Relaxed point defects in Rb6Sn2O3Br4 (P-3m1)

Each is one defect in a periodic cell, named by the atoms that it adds and removes. Nearby atoms may have rearranged, and its site needn't be the most stable one. Unless it was free, the lattice is the bulk crystal's, which may come from another functional.

One Rb vacancy (Br16O12Rb23Sn8, charge -1), relaxed in r2SCAN+rVV10:
59
Lattice="11.9522 0 0 5.9761 10.3509 0 0 0 14.2309" pbc="T T T"
Rb -0.001 -0.001 0.001
O 2.992 -0.001 0.001
Rb 5.974 -0.001 -0.001
O 8.957 -0.001 0.001
O 1.496 2.592 0.003
O 10.455 2.592 -0.001
Rb 8.962 5.175 0
O 11.95 5.171 0.046
Rb 14.938 5.175 0
O 7.471 7.759 -0.001
O 10.453 7.765 0.045
O 13.448 7.764 0.044
O 16.43 7.759 0
Sn 5.974 3.45 1.026
Sn 11.95 3.432 1.108
Sn 8.947 8.634 1.108
Sn 14.953 8.634 1.107
Rb 3.013 1.74 2.459
Rb 8.936 1.74 2.459
Rb 5.977 6.87 2.459
Rb 11.95 6.9 2.559
Br -0.001 -0.001 3.454
Br 8.96 5.171 3.558
Br 14.938 5.177 3.563
Br 11.951 10.349 3.563
Rb 5.972 3.449 4.833
Rb 11.948 3.18 4.968
Rb 8.733 8.759 4.966
Rb 15.17 8.758 4.967
Br 3.086 1.784 5.92
Br 8.86 1.781 5.919
Br 5.975 6.784 5.921
Br 11.951 6.902 5.957
Rb 5.975 0.001 7.116
Rb 2.987 5.175 7.116
Rb 8.962 5.175 7.115
Br 5.975 3.451 8.272
Br 11.949 3.568 8.314
Br 9.063 8.57 8.312
Br 14.839 8.57 8.313
Rb 2.754 1.594 9.264
Rb 9.19 1.594 9.263
Rb 5.974 7.167 9.263
Rb 11.951 6.904 9.402
Br 5.975 0.001 10.668
Br 8.961 5.174 10.668
Br 14.935 5.176 10.673
Br 11.948 0 10.774
Rb 5.974 3.451 11.672
Rb 11.949 3.482 11.773
Rb 8.99 8.609 11.773
Rb 14.91 8.608 11.773
Sn 2.97 1.715 13.124
Sn 8.978 1.715 13.124
Sn 5.974 6.918 13.124
Sn 11.95 6.9 13.203
O 4.477 2.585 14.183
O 7.473 2.585 14.186
O 5.975 5.18 14.187

One Rb vacancy (Br16O12Rb23Sn8, atomic moments summing to 0.7 μB), relaxed in r2SCAN+rVV10:
59
Lattice="11.9522 0 0 5.9761 10.3509 0 0 0 14.2309" pbc="T T T"
O 5.979 5.183 0.013
O 4.49 7.762 0.003
O 7.469 7.762 0.032
O 1.567 2.572 0.243
O 10.411 2.563 0.227
O 11.952 5.26 0.289
Sn 5.984 3.428 1.022
Sn 9.002 8.643 1.021
Sn 14.929 8.643 1.023
Sn 11.959 3.447 1.149
Rb 3.053 1.694 2.535
Rb 8.92 1.7 2.532
Rb 5.985 6.905 2.479
Rb 11.963 6.982 2.553
Br 3.003 5.185 3.537
Br 8.969 5.18 3.541
Br 5.988 10.347 3.536
Br 5.986 0.007 3.578
Rb 8.99 8.643 4.847
Rb 5.987 3.434 4.853
Rb 11.963 3.456 4.882
Rb 14.936 8.645 4.853
Br 5.98 6.901 5.93
Br 2.994 1.732 5.978
Br 8.979 1.731 5.974
Br 11.96 6.902 5.994
Rb 3.025 5.193 7.101
Rb 8.947 5.195 7.102
Rb 5.987 10.323 7.098
Rb 11.96 10.348 7.217
Br 5.986 3.428 8.23
Br 11.954 3.452 8.219
Br 8.986 8.637 8.23
Br 14.934 8.636 8.237
Rb 5.985 6.899 9.342
Rb 2.795 1.841 9.438
Rb 9.174 1.84 9.433
Rb 11.964 6.653 9.455
Br 3.115 5.236 10.619
Br 8.862 5.237 10.627
Br 5.983 10.222 10.622
Br 11.954 10.348 10.676
Rb 5.985 3.436 11.674
Rb 8.988 8.635 11.673
Rb 14.93 8.631 11.677
Sn 2.911 1.781 13.175
Sn 9.054 1.777 13.173
Sn 11.964 6.793 13.187
Sn 5.99 6.905 13.157
Rb 5.982 0 14.139
O 4.505 2.584 14.146
O 7.469 2.592 14.148
O 10.453 7.783 14.117
O 8.968 10.344 14.139
O 14.943 10.345 14.143
Rb 0.01 0.014 14.167
Rb 2.987 5.175 14.174
Rb 8.979 5.175 14.178
O 13.452 7.783 14.156
